Triclinic NbPtAg3Pd from first principles

This crystal was derived from NbPtPd4 (Cmmm; itself a constructed crystal) by replacing 75% of the Pd by Ag in an ordered pattern, then rearranging the Ag and Pd atoms into a pattern of space group P1.

Structure relaxed by r2SCAN in our DFT code. Also run on that structure: the hybrid HSE06 (our DFT code). Relaxed separately: PBEsol (our DFT code) and the machine-learned potential SevenNet-0.

Computing times, on virtual CPUs of a shared AMD EPYC server
Method | k-points | One run
r2SCAN (our DFT code) | 6×6×5 | 2.9 min on 2 CPUs
r2SCAN (VASP) | 6×6×5 | not given
PBEsol (our DFT code) | 6×6×5 | 3.5 min on 1 CPU
r2SCAN-L (VASP) | 6×6×5 | not given
LAK (VASP) | 6×6×5 | not given
HSE06 (our DFT code) | 6×6×5 | 3.2 min on 8 CPUs
HSEsol (our DFT code) | 6×6×5 | 3.1 min on 8 CPUs
SevenNet-0 | n/a | under 1 s on 1 CPU
One run is the wall time to compute the 12-atom cell from scratch, at fixed geometry with those k-points, plus any analysis of its bands, orbitals and charges, which differs between methods.

HSE06 tends to make a metal's bands too wide and its moments too large, so a GGA is often nearer to measurement. The density of states is a broadened average over interpolated bands, and can be 20% or more from the value at the Fermi level itself.

Triclinic, P1 (No. 1), with a = 5.514 Å, b = 5.532 Å, c = 6.765 Å, α = 78.0°, β = 78.1°, γ = 89.7°
Nb (0.014, 0.002, 0.999), (0.487, 0.498, 0.998)
Ag (0.163, 0.164, 0.343), (0.666, 0.665, 0.343), (0.832, 0.831, 0.674), (0.832, 0.332, 0.673), (0.655, 0.163, 0.350), (0.170, 0.663, 0.350)
Pd (0.325, 0.326, 0.698), (0.325, 0.826, 0.699)
Pt (0.986, 0.498, 0.011), (0.509, 0.997, 0.008)

Formation energy (eV/atom): r2SCAN gives −0.085, PBEsol gives −0.096, SevenNet-0 gives −0.148
Volume per atom (Å³): r2SCAN gives 16.45, PBEsol gives 16.00, SevenNet-0 gives 16.85
Bulk modulus (GPa): SevenNet-0 gives 153
Density of states within 0.4 eV of E_F (states/eV per atom): r2SCAN gives 0.58, HSE06 gives 0.48, PBEsol gives 0.60

It has no band gap in r2SCAN. It has none in HSE06 or HSEsol either.

At 0 K, SevenNet-0 finds no imaginary vibration at the zone centre. In r2SCAN another ordering, of space group Pm, lies 5 meV/atom lower.